Relaxed surfaces of Te9K2Sr8 (P2/m)

Miller indices refer to the conventional cell with roughly a = 8.2 Å, b = 4.7 Å, c = 19.4 Å, beta = 97.9°. A slab's termination, or an adsorbate's site, needn't be the most stable one. Unless it was free, the lattice is the bulk crystal's, which may come from another functional.

A (113) slab (8 K, 32 Sr and 36 Te atoms), relaxed in r2SCAN+rVV10:
76
Lattice="9.4813 0 0 4.069 23.8291 0 0 0 25.6773" pbc="T T F"
K 4.723 4.507 6.844
Te 2.563 2.076 7.44
K 9.235 9.713 7.646
Te 6.609 11.992 7.687
Te 11.442 12.222 7.714
Te 2.403 7.047 7.794
Te 11.417 16.749 7.798
Te 6.692 16.756 7.788
Te 6.695 21.394 7.843
Te 11.401 21.413 7.826
Te 7.324 2.42 7.878
Sr 4.343 14.444 7.917
Sr 9.008 14.392 7.92
Sr 4.285 23.689 7.926
Sr 4.094 9.939 7.951
Sr 4.311 19.073 7.997
Sr 9.059 19.068 7.985
Sr 9.054 23.749 8.013
Sr 9.966 4.355 8.052
K 2.592 2.292 10.897
K 6.859 7.198 11.148
Sr 1.864 7.478 11.068
Te 4.345 9.605 11.125
Te 9.097 9.7 11.096
Sr 6.719 11.968 11.05
Sr 11.434 12.033 11.089
Sr 7.508 2.091 11.166
Te 9.524 4.716 11.243
Te 4.353 14.345 11.186
Te 9.064 14.357 11.183
Sr 6.704 16.7 11.162
Sr 11.454 16.691 11.151
Sr 6.709 21.395 11.199
Sr 11.455 21.372 11.233
Te 4.346 23.689 11.175
Te 4.343 19.04 11.262
Te 9.076 19.042 11.25
Te 9.082 23.783 11.298
Te 6.969 2.456 14.434
Te 1.999 7.219 14.379
Sr 9.108 9.629 14.445
Te 6.738 11.961 14.415
Te 11.486 11.96 14.427
Sr 8.985 5.082 14.512
Te 6.735 7.312 14.502
Sr 4.372 9.606 14.479
Sr 4.377 14.301 14.516
Sr 9.108 14.311 14.527
Te 11.499 16.644 14.494
Te 6.728 16.657 14.491
K 4.222 23.804 14.53
Sr 4.362 19.034 14.627
Sr 9.128 18.969 14.589
Te 11.466 21.301 14.581
Te 6.736 21.397 14.552
Sr 9.217 23.524 14.61
K 4.42 4.88 14.781
Sr 6.527 2.818 17.625
Sr 2.027 7.253 17.664
Sr 6.77 11.928 17.68
Sr 11.504 11.934 17.692
Sr 6.987 21.063 17.726
Te 9.169 4.753 17.8
Sr 6.796 7.312 17.752
Te 4.386 9.608 17.834
Sr 6.738 16.558 17.76
Sr 11.554 16.609 17.758
Te 4.609 0.126 17.883
Te 9.161 9.588 17.852
Te 4.389 14.245 17.889
Te 9.145 14.253 17.879
Te 9.121 18.78 17.964
Te 4.472 19.009 17.99
K 11.327 21.289 18.031
Te 4.449 5.097 18.238
K 2.289 2.666 18.833

A (10-2) slab (4 K, 16 Sr and 18 Te atoms), relaxed in r2SCAN+rVV10 with the first 19 atoms held:
38
Lattice="4.7075 0 0 0 23.3294 0 0 0 26.6271" pbc="T T F"
Sr 0 14.125 10.926
Sr 0 9.467 11.327
Te 2.354 11.87 11.294
Te 2.354 7.102 11.389
Sr 0 4.749 11.478
Te 2.354 16.413 11.478
Sr 0 0.031 11.629
Te 2.354 2.395 11.567
Te 2.354 20.957 11.663
Sr 0 18.702 12.03
Te 0 9.391 14.597
Sr 2.354 7.104 14.717
K 2.354 11.742 14.73
Te 0 4.777 14.819
Sr 2.354 2.443 14.887
Te 0 0.11 14.955
K 2.354 16.474 15.043
Sr 2.354 21.111 15.056
Te 0 18.825 15.176
Te 0 13.947 7.697
Te 0 9.357 7.952
Sr 2.354 11.655 7.987
K 2.354 16.193 7.952
Te 0 4.738 8.095
Te 0 0.183 8.245
Sr 2.354 7.027 8.152
Sr 2.354 2.419 8.3
K 2.354 21.304 8.274
Sr 0 9.52 17.829
Sr 0 4.877 18.064
Te 2.354 7.224 18.135
Sr 0 0.195 18.221
Te 2.354 11.955 18.199
Te 2.354 2.531 18.28
Sr 0 18.829 18.383
Te 2.354 21.167 18.456
Te 2.354 16.418 18.604
Sr 0 14.149 18.8

A (001) slab (4 K, 16 Sr and 18 Te atoms), relaxed in r2SCAN+rVV10:
38
Lattice="8.2301 0 0 0 9.4151 0 0 0 34.8846" pbc="T T F"
Te 4.241 2.354 7.811
K 1.199 2.354 9.506
K 1.108 7.061 9.714
Sr 5.022 0.264 10.002
Sr 5.022 4.443 10.002
Te 6.446 7.061 11.438
Te 2.382 4.712 11.727
Te 2.382 9.411 11.727
Te 6.609 2.354 11.795
Sr 3.751 2.354 13.643
Sr 7.911 4.746 13.595
Sr 3.771 7.061 13.578
Sr 7.911 9.377 13.595
Te 1.03 2.354 15.529
Te 5.167 4.725 15.516
Te 1.038 7.061 15.533
Te 5.167 9.397 15.516
Sr 2.42 0 17.442
Sr 6.535 2.354 17.428
Sr 2.42 4.708 17.442
Sr 6.535 7.061 17.456
Te 7.903 0.018 19.369
Te 3.802 2.354 19.351
Te 7.903 4.69 19.369
Te 3.81 7.061 19.355
Sr 1.089 7.061 21.242
Sr 5.159 0.038 21.289
Sr 1.069 2.354 21.307
Sr 5.159 4.669 21.289
Te 6.461 7.061 23.09
Te 2.458 0.004 23.158
Te 2.458 4.703 23.158
Te 6.624 2.354 23.446
Sr 8.048 4.972 24.883
Sr 8.048 9.151 24.883
K 3.732 2.354 25.171
K 3.641 7.061 25.379
Te 0.599 7.061 27.074

A (10-1) slab (8 K, 32 Sr and 36 Te atoms), relaxed in r2SCAN+rVV10:
76
Lattice="9.4151 0 0 0 19.9214 0 0 0 31.5271" pbc="T T F"
Sr 0 9.591 8.134
K 2.328 17.635 8.388
K 7.087 17.635 8.388
Te 2.356 7.715 8.638
Te 7.059 7.715 8.638
Te 0 15.308 8.973
Te 4.708 15.41 8.988
Sr 0 5.642 9.633
Sr 4.708 5.694 9.578
Te 2.366 3.409 10.232
Te 7.049 3.409 10.232
Sr 2.415 13.447 10.225
Sr 7.001 13.447 10.225
Te 0 11.246 10.874
Te 4.708 11.274 10.989
Sr 0 1.412 11.295
Sr 4.708 1.406 11.301
Te 2.347 18.969 11.61
Te 7.068 18.969 11.61
Sr 2.411 9.01 11.729
Sr 7.004 9.01 11.729
Sr 0 16.65 11.925
Sr 4.708 16.676 11.954
Te 4.708 6.817 12.648
Te 0 6.859 12.66
Te 2.345 14.74 13.266
Te 7.07 14.74 13.266
Sr 2.346 4.631 13.457
Sr 7.069 4.631 13.457
Sr 0 12.414 14.116
Sr 4.708 12.408 14.105
Te 0 2.486 14.294
Te 4.708 2.492 14.3
K 2.353 0.235 14.942
K 7.062 0.235 14.942
Te 2.344 10.181 14.89
Te 7.071 10.181 14.89
Sr 0 7.959 15.765
Sr 4.708 7.963 15.762
Te 2.364 5.742 16.637
Te 7.051 5.742 16.637
K 2.354 15.687 16.585
K 7.061 15.687 16.585
Te 0 13.431 17.227
Te 4.708 13.436 17.233
Sr 0 3.514 17.422
Sr 4.708 3.509 17.411
Sr 2.362 11.291 18.07
Sr 7.053 11.291 18.07
Te 2.363 1.183 18.261
Te 7.052 1.183 18.261
Te 0 9.105 18.879
Te 4.708 9.063 18.867
Sr 0 19.168 19.573
Sr 4.708 19.194 19.602
Sr 2.296 6.912 19.798
Sr 7.119 6.912 19.798
Te 2.36 16.875 19.917
Te 7.055 16.875 19.917
Sr 0 14.516 20.226
Sr 4.708 14.51 20.232
Te 0 4.649 20.538
Te 4.708 4.677 20.653
Sr 2.293 2.475 21.302
Sr 7.122 2.475 21.302
Te 2.342 12.514 21.295
Te 7.073 12.514 21.295
Sr 0 10.229 21.949
Sr 4.708 10.28 21.894
Te 0 0.513 22.54
Te 4.708 0.614 22.554
Te 2.352 8.208 22.889
Te 7.063 8.208 22.889
K 2.38 18.209 23.139
K 7.035 18.209 23.139
Sr 4.708 6.331 23.393

A (113) slab (12 K, 48 Sr and 54 Te atoms), relaxed in r2SCAN+rVV10 with the first 38 atoms held:
114
Lattice="9.4813 0 0 4.069 23.8291 0 0 0 32.305" pbc="T T F"
Te 2.011 7.223 14.408
Te 7.078 2.391 14.496
K 4.544 4.899 14.518
Sr 8.963 5.135 14.461
Te 6.76 7.384 14.53
Sr 4.372 9.618 14.458
Sr 9.127 9.66 14.498
Te 6.735 11.974 14.48
Te 11.501 11.969 14.495
Sr 4.372 14.305 14.496
Sr 9.112 14.305 14.496
Te 6.724 16.641 14.496
Te 11.49 16.637 14.511
Sr 4.372 18.993 14.533
Sr 9.098 18.951 14.493
Te 11.464 21.227 14.461
Sr 9.262 23.476 14.53
K 4.2 23.711 14.473
Te 6.733 21.388 14.583
Te 9.155 4.832 17.722
Te 4.741 0 17.809
K 2.207 2.509 17.832
Sr 6.625 2.744 17.775
Te 4.423 4.993 17.844
Sr 2.035 7.227 17.772
Sr 6.79 7.269 17.812
Te 4.398 9.583 17.794
Te 9.164 9.579 17.809
Sr 2.035 11.915 17.809
Sr 6.775 11.915 17.809
Te 9.153 14.246 17.825
Te 4.387 14.251 17.81
Sr 6.761 16.56 17.807
Sr 11.516 16.602 17.847
Te 9.127 18.836 17.775
Sr 6.925 21.085 17.844
K 11.344 21.32 17.787
Te 4.395 18.997 17.897
K 4.726 4.514 6.85
Te 2.561 2.074 7.412
K 9.247 9.687 7.679
Te 6.618 11.973 7.716
Te 11.441 12.207 7.737
Te 2.395 7.047 7.814
Te 6.692 16.735 7.764
Te 11.419 16.732 7.788
Te 6.695 21.386 7.822
Te 11.399 21.402 7.758
Te 7.323 2.409 7.879
Sr 4.345 14.422 7.916
Sr 9.01 14.371 7.916
Sr 9.054 19.05 7.931
Sr 4.316 19.055 7.949
Sr 4.284 23.684 7.881
Sr 9.961 4.353 8.032
Sr 4.096 9.931 7.96
Sr 9.052 23.745 7.973
K 2.573 2.278 10.862
Sr 1.858 7.485 11.101
Te 4.346 9.608 11.131
Te 9.106 9.717 11.134
Sr 6.722 11.964 11.094
Sr 11.441 12.03 11.128
Sr 6.705 16.686 11.144
Sr 11.454 21.353 11.139
Te 4.345 23.666 11.129
Sr 7.524 2.077 11.181
Te 9.511 4.72 11.221
K 6.872 7.233 11.161
Te 4.355 14.342 11.181
Te 9.066 14.353 11.176
Sr 11.454 16.682 11.151
Te 4.347 19.03 11.208
Te 9.07 19.034 11.187
Sr 6.709 21.388 11.189
Te 9.083 23.781 11.259
Te 6.805 2.439 21.046
Sr 4.294 0.314 21.124
Sr 9.179 4.832 21.116
Te 2.059 7.19 21.097
Te 6.818 7.186 21.118
Te 2.051 11.878 21.124
Te 6.822 11.867 21.129
K 9.016 18.987 21.144
Te 6.376 21.5 21.084
Te 2.061 2.554 21.176
Sr 4.434 4.867 21.166
Sr 4.434 9.538 21.154
Sr 9.183 9.534 21.161
Sr 4.447 14.19 21.177
Sr 9.166 14.256 21.211
Te 6.782 16.503 21.171
Te 11.541 16.611 21.174
Sr 4.548 18.735 21.204
K 9.246 0.112 21.443
Sr 6.836 2.475 24.332
Sr 11.792 16.289 24.345
Sr 5.926 21.867 24.273
Sr 2.122 2.536 24.424
Sr 2.091 7.165 24.356
Sr 6.834 7.17 24.374
Sr 2.061 11.798 24.389
Sr 6.878 11.849 24.389
Te 8.564 23.811 24.426
Te 4.488 4.818 24.547
Te 9.193 4.834 24.483
Te 4.469 9.488 24.517
Te 9.195 9.485 24.541
Te 4.012 19.173 24.491
Te 4.447 14.013 24.568
Te 9.269 14.247 24.589
K 6.64 16.533 24.626
Te 9.257 0.317 24.893
K 11.162 21.706 25.455
